Relaxed structures: amorphous Si35Te50Se15

A learned potential made each cell by melting and quenching, and DFT then relaxed it at 0 K.

A cell of the glass, with its volume free (15 Se, 35 Si and 50 Te atoms), relaxed in r2SCAN+rVV10:
100
Lattice="15.2076 0 0 0 15.2076 0 0 0 15.2076" pbc="T T T"
Se 14.073 7.808 0.202
Se 7.875 1.112 0.396
Te 10.632 5.942 0.511
Si 12.96 9.76 0.643
Se 3.01 12.66 0.625
Si 12.181 13.811 0.568
Te 5.961 9.852 0.695
Si 9.431 8.125 0.926
Si 4.079 1.365 1.071
Si 14.408 13.104 1.084
Te 13.906 3.781 1.159
Si 12.365 1.861 1.589
Si 6.204 1.018 1.992
Te 4.25 5.766 2.113
Te 10.891 9.786 2.085
Te 14.482 10.9 2.283
Te 10.218 2.839 2.505
Se 8.213 7.318 2.74
Se 11.261 13.859 2.661
Te 6.32 13.799 2.804
Te 2.585 2.121 2.929
Si 6.47 8.764 2.9
Te 15.159 14.624 2.966
Si 12.794 0.264 3.255
Si 4.342 3.781 3.71
Si 4.602 7.646 3.729
Se 2.993 9.325 3.725
Te 6.653 2.754 3.759
Te 3.74 13.359 3.805
Te 14.071 4.14 3.938
Si 11.704 3.303 4.481
Te 6.731 10.536 4.74
Te 13.126 7.585 4.769
Si 4.25 10.904 4.822
Te 12.249 1.067 5.559
Te 11.275 11.19 5.815
Te 10.251 4.738 5.932
Si 4.918 6.659 5.85
Te 3.769 4.434 6.059
Se 7.217 6.753 6.113
Si 3.837 13.855 6.343
Te 6.188 14.621 6.519
Si 12.186 6.213 6.648
Si 12.921 9.369 6.572
Se 2.285 0.285 6.718
Se 14.931 10.101 7.043
Te 3.249 11.513 7.078
Se 9.95 14.327 7.464
Te 13.981 4.682 7.578
Se 4.242 7.764 7.727
Si 11.615 12.731 7.749
Te 13.912 13.91 7.652
Si 6.522 7.637 8.095
Te 7.878 2.139 8.175
Te 11.535 7.986 8.288
Si 6.222 0.36 8.84
Te 7.296 9.915 8.817
Si 2.456 0.344 9.021
Te 12.436 2.851 9.069
Se 7.406 6.092 9.553
Te 0.451 1.763 9.663
Si 9.56 13.957 9.675
Se 4.366 1.364 9.784
Si 14.858 12.949 9.763
Te 14.288 10.487 9.971
Te 10.873 11.85 10.03
Te 2.202 13.228 9.972
Te 10.453 4.454 10.195
Si 9.027 2.374 10.399
Te 7.15 13.816 10.43
Te 10.634 0.576 11.108
Si 6.293 9.3 11.063
Te 4.158 5.757 11.155
Te 0.552 7.415 11.17
Te 3.857 9.969 11.3
Si 6.346 6.958 11.389
Te 1.495 3.121 11.932
Te 13.834 13.97 11.854
Te 7.139 2.966 12
Si 2.916 7.725 12.045
Si 13.96 11.49 12.337
Si 0.321 5.297 12.494
Te 11.231 8.672 12.723
Te 7.826 10.503 12.692
Te 13.067 4.88 12.803
Te 0.938 10.952 13.45
Te 5.345 14.367 13.371
Te 7.505 6.396 13.539
Si 12.319 10.699 13.795
Si 6.378 1.42 13.856
Se 1.423 15.127 13.904
Si 12.367 6.917 14.176
Te 10.644 12.548 14.224
Te 4.53 3.054 14.464
Si 7.761 8.715 14.517
Te 2.921 7.725 14.556
Te 1.568 5.317 14.718
Se 12.182 0.708 14.829
Si 0.994 13.044 14.776
Si 3.421 14.747 14.962

A cell of the glass, with its volume free (15 Se, 35 Si and 50 Te atoms), relaxed in r2SCAN+rVV10:
100
Lattice="15.1559 0 0 0 15.1559 0 0 0 15.1559" pbc="T T T"
Se 14.83 8.176 0.005
Te 12.161 4.805 0.307
Si 8.67 7.11 0.256
Te 10.553 8.827 0.398
Te 4.595 10.448 0.602
Si 10.637 0.993 0.666
Te 14.36 0.949 0.909
Se 6.7 7.592 1.029
Te 8.114 12.638 1.033
Si 5.568 12.731 0.99
Te 2.038 11.536 1.053
Te 4.313 4.768 1.173
Te 9.587 5.01 1.455
Si 2.167 6.017 1.618
Si 0.824 9.437 1.574
Te 0.307 4.502 2.451
Te 13.827 10.455 2.452
Se 2.564 1.421 2.919
Te 2.527 8.131 2.899
Te 10.035 1.009 3.116
Si 3.955 3.247 3.104
Si 13.741 0.356 3.316
Te 4.562 13.126 3.26
Te 6.162 2.076 3.421
Te 11.694 14.047 3.598
Si 4.37 0.356 3.878
Te 12.373 6.779 4.129
Te 8.706 8.367 4.154
Te 0.433 14.038 4.225
Se 13.179 2.297 4.44
Si 14.552 11.716 4.505
Si 1.123 4.532 4.824
Se 3.411 4.48 4.959
Si 10.186 6.728 5.392
Te 8.972 4.48 5.472
Se 7.774 13.451 5.466
Se 0.838 6.567 5.79
Se 5.666 10.293 5.752
Te 1.203 10.601 5.88
Si 14.73 3.061 5.958
Te 12.553 11.429 6.052
Si 13.769 6.371 6.182
Si 7.383 8.848 6.226
Te 3.968 15.038 6.334
Si 7.102 11.721 6.854
Si 6.412 14.664 6.865
Te 7.681 1.631 7.248
Se 13.284 4.374 7.184
Se 6.366 7.056 7.225
Si 14.343 10.229 7.369
Te 13.549 14.698 7.507
Te 0.478 1.346 7.564
Si 8.21 5.702 7.552
Se 8.64 10.215 7.602
Te 10.288 7.103 7.932
Te 13.613 7.967 8.11
Te 4.082 3.35 8.236
Te 6.354 13.104 8.821
Si 6.334 2.613 9.125
Te 3.094 7.175 9.344
Te 3.212 11.47 9.256
Te 10.869 12.714 9.311
Se 14.391 11.074 9.51
Se 10.501 1.317 9.748
Si 12.184 14.881 9.652
Te 7.792 4.574 9.813
Se 0.944 3.952 10.057
Si 3.094 4.755 10.096
Si 1.241 10.458 10.482
Se 6.291 0.953 10.719
Te 2.4 0.333 10.797
Te 12.677 3.836 11.143
Si 1.597 8.154 11.141
Si 3.024 13.056 11.252
Te 14.395 7.361 11.609
Si 14.863 4.898 11.731
Si 10.422 12.263 11.745
Te 13.669 14.945 11.723
Si 4.361 1.593 11.822
Te 10.59 7.117 11.845
Si 10.349 1.193 12.034
Te 8.567 10.589 12.072
Te 4.254 4.107 12.236
Te 5.265 12.567 12.254
Te 1.15 11.921 12.513
Si 12.487 1.841 12.697
Te 8.753 3.023 12.776
Te 12.36 11.023 12.826
Te 8.063 6.919 12.986
Si 9.868 14.216 12.966
Si 10.506 9.312 13.093
Te 3.066 7.67 13.183
Te 0.472 4.331 14.052
Si 5.558 14.086 14.208
Te 4.337 1.1 14.314
Si 7.9 14.277 14.29
Si 1.319 6.653 14.7
Te 11.352 13.867 14.991
Te 8.24 1.624 15.137
Si 12.41 2.322 15.061

A cell of the glass, with its volume free (15 Se, 35 Si and 50 Te atoms), relaxed in r2SCAN+rVV10:
100
Lattice="15.0626 0 0 0 15.0626 0 0 0 15.0626" pbc="T T T"
Si 7.909 10.477 0.396
Se 7.37 1.377 0.454
Te 12.616 2.856 0.623
Se 9.378 8.745 0.741
Si 5.644 4.718 0.885
Te 3.801 13.022 0.903
Si 2.84 0.285 1.04
Si 5.433 2.396 0.955
Te 0.363 0.805 1.266
Te 0.816 3.544 1.272
Si 8.837 2.838 1.395
Si 1.816 11.618 1.538
Te 9.856 13.666 1.574
Te 7.914 5.168 1.849
Te 2.841 9.409 2.139
Te 3.98 5.712 2.514
Si 3.948 1.61 2.592
Se 11.381 5.577 2.716
Te 6.881 10.969 2.669
Si 2.72 3.575 2.932
Te 14.872 7.066 2.915
Si 11.817 3.325 2.993
Te 11.614 9.941 3.094
Si 8.244 12.976 3.34
Te 0.826 12.837 3.504
Te 9.77 1.99 3.559
Se 6.726 14.818 3.561
Si 1.205 8.868 3.995
Te 13.133 14.848 4.165
Te 13.539 2.644 4.721
Si 0.077 10.828 4.85
Si 11.638 6.221 4.9
Te 3.619 0.827 5.048
Si 11.02 8.498 5.084
Si 12.801 10.979 5.058
Te 14.144 5.871 5.305
Te 8.53 8.354 5.316
Te 2.426 3.346 5.456
Te 9.332 12.824 5.615
Si 11.871 13.144 5.562
Si 6.092 15.006 5.728
Te 2.598 7.84 5.821
Te 6.099 5.517 6.328
Te 10.459 4.762 6.552
Se 5.408 13.003 6.591
Si 8.461 6.332 6.819
Se 12.16 9.571 6.779
Se 0.822 11.259 6.99
Te 7.402 1.472 7.219
Te 0.332 14.942 7.598
Te 11.368 0.992 7.733
Si 1.581 9.227 7.674
Te 11.752 13.362 8.111
Si 13.697 1.515 8.543
Te 14.427 3.94 8.481
Te 3.695 2.03 8.682
Si 5.699 5.949 8.828
Si 5.312 13.624 8.824
Si 5.831 0.794 9.081
Se 3.324 9.714 9.08
Si 8.52 6.647 9.157
Te 0.066 7.96 9.263
Si 2.096 0.182 9.391
Te 3.244 5.643 9.358
Te 6.571 8.201 9.594
Se 3.239 13.262 9.729
Te 10.83 7.281 9.88
Se 6.939 12.46 9.93
Te 7.496 4.464 9.969
Se 10.526 10.766 10.131
Si 2.444 7.901 10.169
Te 10.696 3.132 10.637
Si 14.495 3.662 11.017
Te 13.433 1.27 11.141
Se 6.504 0.984 11.244
Se 13.878 11.927 11.333
Si 0.951 0.716 11.401
Si 11.134 5.367 11.507
Te 9.998 14.556 11.523
Si 7.568 14.013 11.555
Si 11.779 11.118 11.899
Te 1.612 3.052 12.139
Te 8.456 9.979 12.132
Te 13.584 5.602 12.285
Te 2.705 8.587 12.564
Te 1.599 13.888 12.948
Si 10.773 12.827 13.181
Te 12.323 9.064 13.285
Si 14.475 12.72 13.387
Te 5.308 5.409 13.529
Te 9.676 5.898 13.516
Si 9.911 8.403 13.586
Te 2.642 6.14 13.739
Se 6.979 13.443 13.682
Te 6.186 9.58 13.92
Te 3.936 1.51 14.191
Te 12.64 14.122 14.395
Si 8.889 12.467 14.604
Se 10.257 2.463 14.718
Te 0.179 10.789 14.871

A cell of the glass, with its volume free (15 Se, 35 Si and 50 Te atoms), relaxed in r2SCAN+rVV10:
100
Lattice="15.239 0 0 0 15.239 0 0 0 15.239" pbc="T T T"
Te 12.86 3.915 0.022
Se 9.059 5.154 0.02
Se 3.118 10.689 0.336
Si 8.493 13.764 0.281
Si 2.238 5.331 0.422
Se 3.816 7.005 0.433
Si 11.664 7.68 0.364
Te 3.282 14.341 0.596
Si 7.484 0.553 0.93
Te 3.238 3.11 1.031
Si 11.112 5.445 1.008
Te 0.719 1.95 1.34
Si 6.504 11.665 1.307
Si 4.279 12.28 1.598
Se 9.368 1.749 1.672
Te 6.261 9.189 1.846
Si 14.499 3.959 1.957
Te 13.001 8.72 2.244
Te 0.71 5.974 2.329
Te 13.275 14.954 2.366
Te 8.563 12.515 2.48
Te 5.765 0.112 2.587
Te 0.051 13.317 3.307
Si 11.305 5.23 3.373
Te 9.405 8.621 3.478
Te 6.053 5.968 3.774
Si 11.596 7.482 3.949
Si 5.065 9.604 4.036
Te 13.128 3.633 4.064
Te 3.946 11.865 4.093
Te 9.267 4.29 4.55
Te 3.656 7.533 4.553
Si 12.287 14.633 4.665
Te 1.903 1.554 4.833
Te 11.547 12.205 4.884
Si 7.686 7.438 4.985
Te 1.216 9.239 5.119
Te 10.185 0.598 5.353
Si 0.487 14.74 5.359
Se 5.414 0.561 5.912
Te 12.758 7.947 6.13
Te 6.569 9.396 6.101
Se 13.735 0.185 6.26
Si 9.874 13.503 6.28
Si 8.941 6.05 6.388
Te 7.43 12.817 6.383
Si 3.463 1.339 6.79
Te 1.654 13.081 6.873
Te 0.221 4.805 6.974
Si 10.992 6.654 7.366
Te 1.499 8.615 7.703
Si 6.446 14.769 7.665
Te 4.166 3.539 7.77
Se 11.686 4.532 8.015
Si 2.7 14.915 8.245
Te 7.953 4.85 8.295
Se 10.745 13.066 8.339
Te 3.512 10.412 8.439
Te 8.21 1.159 8.461
Si 1.901 4.058 8.675
Si 13.768 5.021 8.835
Se 0.772 0.251 9.373
Te 5.748 6.823 9.364
Si 11.136 7.675 9.502
Te 4.772 14.084 9.494
Si 9.869 14.81 9.516
Se 11.698 0.927 9.895
Te 13.624 7.349 9.869
Si 1.06 2.402 10.077
Se 2.064 5.803 10.142
Si 4.675 9.06 10.221
Te 6.901 10.342 10.449
Te 10.848 9.996 10.525
Te 14.063 3.372 10.737
Si 7.259 7.913 11.055
Te 9.534 6.539 11.244
Se 13.232 12.851 11.263
Te 8.758 13.835 11.553
Si 12.395 14.939 11.722
Se 2.545 2.314 11.799
Si 2.56 4.581 12.037
Te 3.066 8.798 12.183
Te 1.965 12.905 12.15
Si 10.777 8.492 12.59
Se 4.691 4.935 12.685
Si 14.829 13.414 12.812
Te 10.36 2.387 12.923
Si 10.438 15.072 12.953
Te 14.235 0.637 13.147
Te 12.935 7.486 13.408
Si 4.424 7.067 13.455
Te 0.804 5.411 13.607
Te 6.834 7.738 13.564
Te 7.066 12.159 14.14
Te 6.637 2.13 14.383
Si 1.98 12.46 14.677
Te 9.883 9.321 14.794
Te 14.718 12.064 14.935
Se 10.704 13.936 14.898
Si 8.964 2.87 14.969

A cell of the glass, with its volume free (15 Se, 35 Si and 50 Te atoms), relaxed in r2SCAN+rVV10:
100
Lattice="15.1572 0 0 0 15.1572 0 0 0 15.1572" pbc="T T T"
Te 7.52 2.352 0.128
Te 3.943 14.973 0.206
Si 6.205 4.459 0.378
Se 5.7 9.86 0.501
Te 13.389 9.312 0.607
Te 1.99 3.171 1.532
Te 1.869 5.906 1.508
Te 11.271 7.998 1.767
Si 4.302 6.611 1.902
Te 10.89 11.791 1.938
Si 11.255 0.536 2.16
Te 13.335 4.744 2.531
Se 5.592 4.83 2.547
Te 13.718 0.537 2.634
Te 7.729 14.572 2.679
Si 10.135 13.899 3.102
Te 10.324 2.38 3.619
Si 12.164 6.654 3.676
Te 4.097 8.233 3.796
Te 3.167 13.596 3.839
Te 1.326 2.587 4.18
Se 0.206 8.51 4.213
Si 12.615 1.762 4.571
Si 14.185 3.582 4.603
Si 6.818 13.96 4.884
Te 9.994 6.342 4.995
Te 9.228 9.011 5.037
Te 2.903 6.063 5.106
Se 6.634 11.692 5.162
Te 4.734 0.173 5.253
Si 13.732 7.305 5.28
Se 0.004 11.986 5.323
Si 10.685 13.932 5.442
Si 2.145 12.59 5.921
Si 0.082 9.806 6.09
Se 11.539 11.925 6.134
Se 12.277 0.217 6.296
Te 14.366 5.186 6.527
Se 3.501 10.889 6.602
Te 6.18 7.619 6.803
Te 8.511 14.48 6.814
Si 9.826 10.63 6.984
Si 7.864 11.94 7.093
Te 13.186 8.852 7.219
Si 4.043 6.381 7.34
Se 2.71 2.785 7.369
Te 6.752 3.486 7.599
Si 1.83 9.711 7.649
Te 1.51 14.14 7.793
Si 4.38 4.198 8.19
Si 2.806 7.853 8.687
Te 9.561 6.583 8.927
Te 11.72 4.863 9.006
Se 6.634 11.795 9.009
Si 6.222 8.134 9.249
Te 3.832 14.652 9.304
Te 13.772 1.793 9.363
Si 2.785 1.797 9.453
Si 7.803 4.885 9.498
Te 10.208 10.281 9.45
Te 12.832 12.65 9.469
Te 1.113 10.947 9.725
Si 7.701 9.89 9.832
Se 4.282 9.156 9.906
Te 1.052 6.736 10.129
Se 6.226 6.224 10.531
Si 0.755 1.392 10.643
Te 4.028 3.664 10.635
Te 10.391 0.222 11.268
Si 12.14 2.004 11.329
Si 11.056 4.094 11.316
Si 0.65 8.976 11.265
Te 8.587 3.502 11.46
Si 12.119 13.508 11.601
Te 1.034 14.24 11.676
Se 13.722 9.699 11.858
Te 5.872 0.562 12.043
Te 7.724 9.521 12.354
Te 4.107 11.876 12.416
Te 0.774 2.913 12.631
Si 13.988 14.351 12.853
Te 10.687 7.672 12.962
Te 3.872 7.341 13.076
Se 11.022 12.025 13.07
Si 11.595 5.323 13.225
Te 14.1 5.933 13.324
Si 13.075 8.206 13.492
Si 5.256 13.795 13.544
Te 13.531 1.718 13.556
Te 1.67 8.952 13.587
Si 6.089 10.917 13.64
Te 4.137 3.865 14.134
Si 5.309 1.642 14.28
Se 7.162 12.81 14.335
Te 7.409 6.438 14.594
Te 10.734 0.288 14.851
Si 11.669 13.041 15.01
Te 14.222 13.113 15.019
Te 10.685 4.037 15.075
Si 5.261 7.664 15.137

A cell of the glass, with its volume free (15 Se, 35 Si and 50 Te atoms), relaxed in r2SCAN+rVV10:
100
Lattice="15.2026 0 0 0 15.2026 0 0 0 15.2026" pbc="T T T"
Si 5.232 11.375 0.14
Te 1.849 2.289 0.224
Te 10.399 7.633 0.162
Si 3.555 4.139 0.278
Te 7.527 5.03 0.444
Te 9.157 10.063 0.421
Se 13.477 0.325 0.512
Te 1.231 11.438 0.506
Si 5.679 3.284 0.7
Te 6.44 9.207 0.764
Te 3.084 8 0.93
Se 9.088 1.313 1.096
Si 13.337 2.533 1.245
Se 0.257 5.652 1.315
Si 2.536 5.677 1.67
Si 3.462 11.978 1.651
Si 0.262 3.422 1.824
Te 3.156 14.491 1.98
Si 7.5 0.726 2.661
Se 5.702 2.158 2.674
Te 7.179 13.436 2.67
Si 9.755 2.534 2.932
Te 8.736 4.876 2.893
Te 14.474 9.475 3.226
Si 3.591 8.438 3.362
Te 12.211 2.413 3.496
Si 3.192 10.728 3.62
Te 5.987 7.843 3.862
Si 2.643 5.217 4
Te 11.16 12.952 3.965
Te 15.199 13.265 4.182
Te 0.931 3.364 4.285
Si 0.954 10.947 4.449
Te 3.682 0.069 4.571
Te 8.67 1.24 4.837
Se 12.802 5.955 4.802
Se 2.12 7.337 4.766
Si 13.34 8.187 5.095
Se 11.142 8.892 5.054
Te 4.829 11.383 5.409
Te 4.475 4.286 5.457
Si 11.385 11.093 5.499
Si 1.812 14.024 5.76
Si 5.453 6.557 5.965
Te 9.069 11.992 6.219
Se 1.196 10.506 6.679
Si 2.824 12.124 6.711
Te 7.758 6.495 7.006
Te 11.808 0.139 7.119
Si 12.942 6.03 7.106
Te 14.541 7.968 7.303
Se 12.647 11.444 7.385
Te 4.224 7.94 7.659
Si 11.026 13.013 7.731
Te 0.584 15.05 7.736
Te 13.768 3.755 7.845
Se 4.055 1.179 8.18
Te 7.521 14.923 8.28
Si 6.622 8.355 8.374
Te 9.51 3.227 8.458
Te 11.068 7.068 8.522
Te 7.601 10.651 8.557
Te 3.685 12.464 9.024
Si 2.672 14.78 9.106
Si 10.893 1.238 9.224
Si 5.818 0.972 9.64
Si 10.71 4.982 9.842
Se 10.496 12.832 9.919
Si 9.397 14.852 9.99
Si 12.861 4.139 10.174
Te 6.352 3.318 10.442
Te 5.915 7.679 10.677
Se 13.131 9.405 10.932
Si 12.301 2.013 10.98
Si 2.847 0.144 11.387
Te 14.473 5.6 11.417
Te 9.906 9.413 11.5
Te 5.247 14.555 11.503
Se 2.568 2.406 11.611
Se 0.819 11.124 11.648
Se 13.926 0.652 11.847
Te 9.488 5.377 12.028
Te 8.696 0.173 12.294
Si 4.671 3.047 12.319
Si 13.087 7.509 12.3
Te 7.434 8.982 12.629
Si 10.76 7.452 12.818
Si 14.205 10.306 12.753
Te 4.347 10.976 12.993
Te 10.831 2.243 13.191
Te 4.171 5.316 13.297
Si 2.06 11.961 13.382
Te 1.708 14.441 13.439
Te 11.096 13.383 13.49
Si 12.496 0.274 13.65
Te 5.617 1.515 14.113
Te 14.683 8.242 14.128
Te 12.973 11.584 14.544
Te 12.563 4.117 14.692
Te 7.002 13.163 15.136
